Relaxed crystal structures

MgZrAg (P4/nmm), relaxed in r2SCAN:
{"group": "P4/nmm", "origin": 2, "cell": {"a": 3.323, "c": 11.096}, "sites": [["Mg", "2c", 0.25, 0.25, 0.0945], ["Zr", "2c", 0.25, 0.25, 0.4071], ["Ag", "2c", 0.25, 0.25, 0.763]]}

Sc6Zr2N (C2/c), relaxed in r2SCAN:
{"group": "C2/c", "cell": {"a": 10.59, "b": 13.052, "c": 5.646, "beta": 90.36}, "sites": [["Sc", "8f", 0.1194, 0.0566, 0.4278], ["Sc", "8f", 0.1241, 0.1835, 0.9138], ["Sc", "8f", 0.1222, 0.3156, 0.4111], ["Zr", "8f", 0.1177, 0.4386, 0.9101], ["N", "4e", 0, 0.9372, 0.25]]}

Zr6N (P-3m1), relaxed in r2SCAN:
{"group": "P-3m1", "cell": {"a": 3.252, "c": 15.613}, "sites": [["N", "1a", 0, 0, 0], ["Zr", "2d", "1/3", "2/3", 0.0828], ["Zr", "2d", "1/3", "2/3", 0.747], ["Zr", "2d", "1/3", "2/3", 0.4185]]}

Sc6Zr2N (P-3m1), relaxed in r2SCAN:
{"group": "P-3m1", "cell": {"a": 6.511, "c": 5.316}, "sites": [["N", "1a", 0, 0, 0], ["Sc", "6i", 0.1618, 0.8382, 0.2376], ["Zr", "2d", "1/3", "2/3", 0.7222]]}
